Relaxed surfaces of NHfTa (P3m1)

Miller indices refer to the conventional cell with roughly a = 3.1 Å, c = 5.0 Å. A slab's termination, or an adsorbate's site, needn't be the most stable one. Unless it was free, the lattice is the bulk crystal's, which may come from another functional.

A (11-23) slab (10 Hf, 10 N and 10 Ta atoms), relaxed in r2SCAN with the first 12 atoms held:
30
Lattice="5.4364 0 0 2.7182 6.8781 0 0 0 25.8347" pbc="T T F"
Hf 7.249 4.628 10.932
N 2.718 2.602 11.183
Ta 3.624 0.616 11.47
Hf 4.53 3.554 12.076
N 5.436 1.528 12.327
Ta 3.624 6.42 12.614
Hf 1.812 2.48 13.22
N 2.718 0.454 13.471
Ta 6.342 5.345 13.758
Hf 4.53 1.406 14.364
N 2.718 6.258 14.615
Ta 3.624 4.271 14.902
Hf 1.925 0.957 7.594
N 5.599 5.928 7.774
Ta 6.363 3.946 8.216
Hf 7.307 6.816 8.67
N 2.665 4.736 8.856
Ta 3.566 2.762 9.21
Hf 4.51 5.658 9.694
N 5.441 3.647 10.064
Ta 0.905 1.68 10.32
Hf 1.823 0.319 15.5
N 5.413 5.188 15.79
Ta 6.361 3.231 16.099
Hf 7.274 6.146 16.652
N 2.736 4.119 16.905
Ta 3.524 2.135 17.089
Hf 4.479 4.937 17.729
Ta 0.848 1.22 18.023
N 5.225 2.934 18

A (01-14) slab (20 Hf, 20 N and 20 Ta atoms), relaxed in r2SCAN with the first 22 atoms held:
60
Lattice="6.2774 0 0 0 11.9733 0 0 0 26.3834" pbc="T T F"
Hf 1.569 11.255 11.247
Hf 4.708 11.255 11.247
Ta 0 6.07 11.672
Ta 3.139 6.07 11.672
N 0 9.885 12.053
N 3.139 9.885 12.053
Hf 0 1.75 12.386
Hf 3.139 1.75 12.386
Ta 1.569 8.539 12.81
Ta 4.708 8.539 12.81
N 1.569 0.381 13.192
N 4.708 0.381 13.192
Hf 1.569 4.218 13.524
Hf 4.708 4.218 13.524
Ta 0 11.007 13.949
Ta 3.139 11.007 13.949
N 0 2.849 14.33
N 3.139 2.849 14.33
Hf 0 6.687 14.662
Hf 3.139 6.687 14.662
Ta 1.569 1.502 15.087
Ta 4.708 1.502 15.087
N 0 11.674 7.779
Hf 0 3.806 7.973
Hf 3.139 3.799 7.978
Ta 1.592 10.716 8.407
Ta 4.685 10.716 8.407
N 1.578 2.442 8.616
N 4.7 2.442 8.616
Hf 1.565 6.338 8.998
Hf 4.712 6.338 8.998
Ta 0 1.128 9.301
Ta 3.139 1.138 9.391
N 0 4.968 9.807
N 3.139 4.956 9.799
Hf 0 8.829 10.073
Hf 3.139 8.795 10.111
Ta 1.559 3.614 10.547
Ta 4.718 3.614 10.547
N 1.563 7.409 10.937
N 4.714 7.409 10.937
N 1.558 5.314 15.413
N 4.719 5.314 15.413
Hf 1.556 9.169 15.774
Hf 4.721 9.169 15.774
Ta 0 3.97 16.21
Ta 3.139 4.002 16.194
N 0 7.739 16.529
N 3.139 7.766 16.516
Hf 3.139 11.568 17.035
Hf 0 11.632 17.226
Ta 1.578 6.353 17.308
Ta 4.7 6.353 17.308
N 1.577 10.172 17.818
N 4.701 10.172 17.818
Hf 1.547 2.269 18.021
Hf 4.731 2.269 18.021
Ta 3.139 8.746 18.29
Ta 0 8.757 18.293
N 0 1.176 18.661

A (12-34) slab (13 Hf, 13 N and 13 Ta atoms), relaxed in r2SCAN with the first 15 atoms held:
39
Lattice="7.3958 0 0 -3.3996 7.2795 0 0 0 25.0335" pbc="T T F"
Ta 3.833 6.692 10.678
N -1.382 6.849 10.945
Hf 0.835 6.985 11.177
Ta 1.835 1.699 11.473
N 4.016 1.856 11.739
Hf 6.233 1.992 11.971
Ta 3.833 3.986 12.268
N -1.382 4.142 12.534
Hf 0.835 4.278 12.766
Ta -1.564 6.272 13.062
N 0.616 6.428 13.328
Hf 2.833 6.565 13.56
Ta 3.833 1.279 13.857
N 6.014 1.435 14.123
Hf 0.835 1.572 14.355
Ta 0.024 4.871 7.817
N 2.003 5.241 7.801
Hf 4.15 5.294 8.055
N 0.014 0.097 8.474
Ta 1.92 7.182 8.505
Hf 2.2 0.158 8.812
Ta -0.113 2.176 9.125
N 2.013 2.266 9.344
Hf 4.195 2.421 9.597
Ta 1.864 4.355 9.855
N 4.036 4.599 10.124
Hf -1.17 4.698 10.379
Ta -1.575 3.588 14.666
N 0.596 3.72 14.904
Hf 2.801 3.905 15.239
Ta 0.514 5.882 15.382
N 2.615 6.05 15.769
Hf -2.599 6.123 15.98
Ta 5.87 0.864 16.141
N 0.627 0.936 16.608
Hf 2.844 1.04 16.679
Ta 0.501 2.945 16.862
N 2.668 3.046 17.278
Hf 4.778 3.305 17.442

A (10-11) slab (7 Hf, 7 N and 7 Ta atoms), relaxed in r2SCAN with the first 9 atoms held:
21
Lattice="3.1387 0 0 1.5694 5.7036 0 0 0 30.7567" pbc="T T F"
N 1.569 3.138 12.279
Ta 1.569 1.174 13.276
Hf 3.139 3.854 13.698
N 3.139 1.843 14.669
Ta 1.569 5.583 15.666
Hf 1.569 2.559 16.088
N 1.569 0.547 17.059
Ta 3.139 4.287 18.055
Hf 3.139 1.263 18.477
N 1.57 5.463 7.665
Hf 1.57 0.712 8.643
Ta 1.569 3.805 8.637
N 3.139 4.457 9.902
Ta 3.139 2.405 10.917
Hf 1.569 5.161 11.281
N 1.569 4.962 19.436
Ta 1.569 3.008 20.441
Hf 3.139 5.69 20.899
N 3.139 3.678 21.826
Ta 3.139 1.719 22.694
Hf 1.57 4.3 23.226

A (01-14) slab (10 Hf, 10 N and 10 Ta atoms), relaxed in r2SCAN with the first 12 atoms held:
30
Lattice="3.1387 0 0 0 11.9733 0 0 0 26.0021" pbc="T T F"
N 1.569 7.417 10.915
Hf 1.569 11.255 11.247
Ta 0 6.07 11.672
N 0 9.885 12.053
Hf 0 1.75 12.386
Ta 1.569 8.539 12.81
N 1.569 0.381 13.192
Hf 1.569 4.218 13.524
Ta 0 11.007 13.949
N 0 2.849 14.33
Hf 0 6.687 14.662
Ta 1.569 1.502 15.087
N 0 11.715 7.779
Hf 0 3.828 7.969
Ta 1.569 10.718 8.355
N 1.569 2.462 8.617
Hf 1.569 6.342 8.963
Ta 0 1.159 9.329
N 0 4.972 9.805
Hf 0 8.781 10.157
Ta 1.569 3.63 10.552
N 1.569 5.301 15.419
Hf 1.569 9.174 15.78
Ta 0 3.953 16.235
N 0 7.737 16.521
Hf 0 11.574 17.117
Ta 1.569 6.341 17.31
N 1.569 10.2 17.857
Hf 1.569 2.301 17.972
Ta 0 8.762 18.266

A (01-13) slab (10 Hf, 10 N and 10 Ta atoms), relaxed in r2SCAN with the first 12 atoms held:
30
Lattice="3.1387 0 0 -1.5694 9.5729 0 0 0 29.0429" pbc="T T F"
Hf 0 8.417 11.771
N 1.569 6.962 12.409
Ta 0 5.534 13
Hf 0 1.16 13.195
N 0 9.277 13.833
Ta 1.569 7.85 14.424
Hf 1.569 3.475 14.619
N 0 2.02 15.256
Ta 1.569 0.592 15.848
Hf 0 5.791 16.043
N 1.569 4.335 16.68
Ta 0 2.908 17.272
Hf 1.569 1.342 7.644
N 1.569 9.435 8.112
Hf 0 3.793 8.911
Ta 0 8.235 8.859
N 1.569 2.362 9.59
Ta 0 0.962 10.176
Hf 1.569 6.098 10.341
N 0 4.641 10.979
Ta 1.569 3.239 11.566
Hf 1.569 8.093 17.463
N 0 6.632 18.079
Ta 1.569 5.208 18.73
Hf 1.569 0.846 18.864
N 1.569 8.918 19.44
Ta 0 7.459 20.06
Hf 0 3.146 20.341
N 1.569 1.737 21.016
Ta 0 0.248 21.282

A (0001) slab (3 Hf, 3 N and 3 Ta atoms), relaxed in r2SCAN with the first 3 atoms held:
9
Lattice="3.1387 0 0 -1.5694 2.7182 0 0 0 27.5854" pbc="T T F"
Ta 1.569 0.906 12.514
N 0 0 13.766
Hf 0 1.812 15.071
Ta 1.569 0.906 7.522
N 0 0 8.754
Hf 0 1.812 10.038
Ta 1.569 0.906 17.549
N 0 0 18.761
Hf 0 1.812 20.058

A (02-25) slab (13 Hf, 13 N and 13 Ta atoms), relaxed in r2SCAN with the first 15 atoms held:
39
Lattice="3.1387 0 0 -1.5694 16.8904 0 0 0 25.6649" pbc="T T F"
Ta 1.569 10.271 10.902
N 0 4.392 11.24
Hf 0 15.435 11.535
Ta 1.569 2.919 11.709
N 1.569 13.93 12.047
Hf 0 8.083 12.342
Ta 0 12.458 12.516
N 1.569 6.579 12.854
Hf 0 0.731 13.149
Ta 0 5.107 13.323
N 0 16.118 13.661
Hf 1.569 10.27 13.956
Ta 1.569 14.645 14.13
N 0 8.766 14.468
Hf 1.569 2.919 14.763
Hf 1.569 1.378 7.634
N 1.569 16.756 7.966
Hf 0 10.974 8.413
Ta 0 15.508 8.623
N 1.569 9.423 8.751
Hf 0 3.716 9.117
Ta 0 8.155 9.387
N 1.569 2.232 9.661
Hf 1.569 13.216 9.895
Ta 0 0.781 10.119
N 0 11.729 10.453
Hf 1.569 5.906 10.714
Ta 1.569 7.264 14.986
N 0 1.394 15.217
Hf 0 12.461 15.559
Ta 0 16.784 15.777
N 1.569 10.91 16.001
Hf 0 5.072 16.426
Ta 0 9.408 16.496
N 1.569 3.596 16.996
Ta 0 2.092 17.127
Hf 1.569 14.612 17.218
N 0 13.167 17.789
Ta 1.569 11.661 17.913

A (01-16) slab (13 Hf, 13 N and 13 Ta atoms), relaxed in r2SCAN with the first 15 atoms held:
39
Lattice="3.1387 0 0 0 17.0626 0 0 0 26.4971" pbc="T T F"
Hf 0 14.249 11.494
N 0 10.401 11.677
Ta 0 6.569 11.808
Hf 1.569 16.847 12.293
N 1.569 12.999 12.476
Ta 1.569 9.167 12.607
Hf 0 2.383 13.092
N 0 15.598 13.274
Ta 0 11.766 13.405
Hf 1.569 4.981 13.89
N 1.569 1.133 14.073
Ta 1.569 14.364 14.204
Hf 0 7.579 14.689
N 0 3.731 14.872
Ta 0 16.962 15.003
Hf 1.569 1.126 7.666
Hf 0 3.791 8.294
N 0 16.882 8.495
Hf 1.569 6.417 9.132
N 1.569 2.601 9.293
Ta 1.569 15.907 9.513
Hf 0 9.047 9.941
N 0 5.192 10.083
Ta 0 1.401 10.217
Hf 1.569 11.681 10.706
N 1.569 7.792 10.897
Ta 1.569 3.975 10.974
Hf 1.569 10.167 15.496
N 1.569 6.319 15.65
Ta 1.569 2.482 15.79
Hf 0 12.782 16.256
N 0 8.891 16.437
Ta 0 5.08 16.557
Hf 1.569 15.383 17.109
N 1.569 11.48 17.188
Ta 1.569 7.664 17.36
Ta 0 10.226 18.132
N 0 14.184 18.11
Ta 1.569 12.809 18.746

A (01-15) slab (11 Hf, 11 N and 11 Ta atoms), relaxed in r2SCAN with the first 15 atoms held:
33
Lattice="3.1387 0 0 -1.5694 14.4865 0 0 0 26.1802" pbc="T T F"
Ta 1.569 3.827 11.153
N 1.569 7.66 11.234
Hf 1.569 11.513 11.263
Ta 0 6.377 12.094
N 0 10.211 12.175
Hf 0 14.063 12.204
Ta 1.569 8.927 13.035
Hf 0 2.126 13.145
N 1.569 12.761 13.115
Ta 0 11.478 13.976
N 1.569 0.825 14.056
Hf 1.569 4.677 14.086
Ta 1.569 14.028 14.917
N 0 3.375 14.997
Hf 0 7.227 15.027
Hf 1.569 1.177 7.665
N 1.569 14.311 8.417
Hf 0 3.798 8.458
N 1.569 2.558 9.382
Hf 1.569 6.386 9.421
Ta 0 13.277 9.376
Ta 0 1.305 10.225
N 0 5.095 10.308
Hf 0 8.987 10.335
Ta 1.569 2.072 15.845
N 1.569 5.896 15.903
Hf 1.569 9.791 15.938
Ta 0 4.618 16.758
N 0 8.44 16.791
Hf 0 12.342 16.933
Ta 1.569 7.141 17.667
N 1.569 11.088 17.866
Ta 0 9.679 18.426

A (02-25) slab (26 Hf, 26 N and 26 Ta atoms), relaxed in r2SCAN with the first 32 atoms held:
78
Lattice="6.2774 0 0 -1.5694 16.8904 0 0 0 25.4904" pbc="T T F"
N 0 4.392 10.728
N 3.139 4.392 10.728
Hf 0 15.435 11.022
Hf 3.139 15.435 11.022
Ta 1.569 2.919 11.197
Ta 4.708 2.919 11.197
N 1.569 13.93 11.535
N 4.708 13.93 11.535
Hf 0 8.083 11.829
Hf 3.139 8.083 11.829
Ta 0 12.458 12.004
Ta 3.139 12.458 12.004
N 1.569 6.579 12.342
N 4.708 6.579 12.342
Hf 0 0.731 12.636
Hf 3.139 0.731 12.636
Ta 0 5.107 12.811
Ta 3.139 5.107 12.811
N 0 16.118 13.149
N 3.139 16.118 13.149
Hf 1.569 10.27 13.443
Hf 4.708 10.27 13.443
Ta 1.569 14.645 13.618
Ta 4.708 14.645 13.618
N 0 8.766 13.956
N 3.139 8.766 13.956
Hf 1.569 2.919 14.25
Hf 4.708 2.919 14.25
Ta 1.569 7.294 14.425
Ta 4.708 7.294 14.425
N 0 1.414 14.763
N 3.139 1.414 14.763
N 4.708 16.576 7.709
Hf -0.004 11.003 7.933
Hf 3.142 11.004 7.929
Ta 0.023 15.513 8.132
Ta 3.117 15.509 8.127
N 1.567 9.468 8.262
N 4.712 9.468 8.269
Hf 0.001 3.673 8.704
Hf 3.139 3.665 8.711
Ta -0.001 8.194 8.906
Ta 3.141 8.208 8.914
N 1.576 2.196 9.076
N 4.702 2.195 9.075
Hf 4.707 13.302 9.348
Hf 1.57 13.26 9.372
Ta -0.001 0.762 9.498
Ta 3.138 0.745 9.576
N -0.008 11.752 9.953
N 3.147 11.755 9.952
Hf 1.568 5.902 10.18
Hf 4.709 5.902 10.181
Ta 1.571 10.311 10.437
Ta 4.707 10.318 10.436
Hf 0 12.503 15.024
Hf 3.139 12.509 15.037
Ta -0.002 16.755 15.271
Ta 3.14 16.754 15.27
N 1.558 10.983 15.483
N 4.719 10.982 15.483
Hf 3.139 5.027 15.964
Ta 0 9.473 16.017
Ta 3.138 9.511 16.008
Hf 0 5.041 16.158
N 1.575 3.482 16.474
N 4.703 3.482 16.475
Ta 0 2.007 16.67
Ta 3.139 2.015 16.663
Hf 1.569 14.615 16.734
Hf 4.708 14.613 16.722
N 0 13.148 17.285
N 3.137 13.152 17.315
Hf 1.545 7.447 17.447
Hf 4.732 7.447 17.446
Ta 1.563 11.654 17.408
Ta 4.713 11.654 17.408
N 0 6.247 17.865

A (11-24) slab (22 Hf, 22 N and 22 Ta atoms), relaxed in r2SCAN with the first 24 atoms held:
66
Lattice="5.4364 0 0 0 16.0684 0 0 0 25.8145" pbc="T T F"
Ta 0.906 4.27 11.419
N 0 6.277 11.418
Ta 0.906 12.304 11.419
N 0 14.311 11.418
Hf 4.53 0.284 11.458
Hf 4.53 8.318 11.458
Ta 3.624 3.043 12.399
N 2.718 5.051 12.397
Hf 1.812 7.092 12.438
Ta 3.624 11.078 12.399
N 2.718 13.085 12.397
Hf 1.812 15.126 12.438
Ta 0.906 1.817 13.378
N 0 3.825 13.377
Hf 4.53 5.865 13.417
Ta 0.906 9.852 13.378
N 0 11.859 13.377
Hf 4.53 13.9 13.417
Ta 3.624 0.591 14.358
N 2.718 2.598 14.356
Hf 1.812 4.639 14.397
Ta 3.624 8.625 14.358
N 2.718 10.633 14.356
Hf 1.812 12.673 14.397
N 0.165 3.197 7.589
Hf 4.653 5.138 7.657
Ta 0.89 1.199 7.762
N 2.666 1.869 8.487
N 2.906 10.045 8.517
Hf 1.873 3.97 8.567
Hf 1.986 11.954 8.568
Ta 3.553 15.956 8.629
Ta 3.672 8.011 8.674
Hf 4.488 2.695 9.439
N 5.408 8.71 9.416
N 5.401 0.698 9.526
Ta 0.846 6.703 9.489
Hf 4.615 10.786 9.539
Ta 0.868 14.742 9.492
Ta 3.624 5.492 10.431
Hf 1.808 9.511 10.371
Ta 3.604 13.49 10.402
N 2.721 7.471 10.457
N 2.683 15.537 10.471
Hf 1.775 1.527 10.556
N 0.033 1.371 15.338
Ta 0.961 15.461 15.272
Hf 4.544 3.453 15.418
Ta 0.925 7.432 15.395
N 5.418 9.404 15.361
Hf 4.541 11.424 15.363
Ta 3.509 6.203 16.219
N 2.747 0.147 16.306
N 2.727 8.189 16.326
Ta 3.665 14.234 16.342
Hf 1.832 2.203 16.358
Hf 1.842 10.228 16.355
Ta 0.811 5.146 17.057
N 5.226 6.862 17.213
Hf 4.473 8.889 17.245
Ta 0.798 13.01 17.171
N 0.039 14.999 17.236
Hf 4.604 0.91 17.284
Ta 3.58 11.953 17.977
N 2.53 13.662 18.156
Hf 1.847 15.644 18.18

A (11-24) slab (11 Hf, 11 N and 11 Ta atoms), relaxed in r2SCAN with the first 9 atoms held:
33
Lattice="5.4364 0 0 0 8.0342 0 0 0 24.8351" pbc="T T F"
Ta 0.906 4.27 11.419
N 0 6.277 11.418
Hf 4.53 0.284 11.458
Ta 3.624 3.043 12.399
N 2.718 5.051 12.397
Hf 1.812 7.092 12.438
Ta 0.906 1.817 13.378
N 0 3.825 13.377
Hf 4.53 5.865 13.417
N 0.145 3.219 7.576
Hf 4.658 5.16 7.625
Ta 0.879 1.188 7.74
N 2.645 1.901 8.437
Hf 1.863 3.957 8.556
Ta 3.56 7.972 8.611
Hf 4.485 2.701 9.412
Ta 0.885 6.686 9.421
N 5.421 0.68 9.526
Ta 3.626 5.483 10.426
Hf 1.781 1.519 10.537
N 2.713 7.478 10.469
Ta 3.679 0.617 14.302
N 2.738 2.596 14.347
Hf 1.812 4.629 14.385
N 0.019 1.372 15.342
Ta 0.969 7.427 15.366
Hf 4.557 3.457 15.456
Ta 3.531 6.216 16.211
N 2.768 0.158 16.298
Hf 1.87 2.168 16.278
Ta 0.861 5.132 17.053
Hf 4.556 0.84 17.203
N 5.276 6.876 17.172
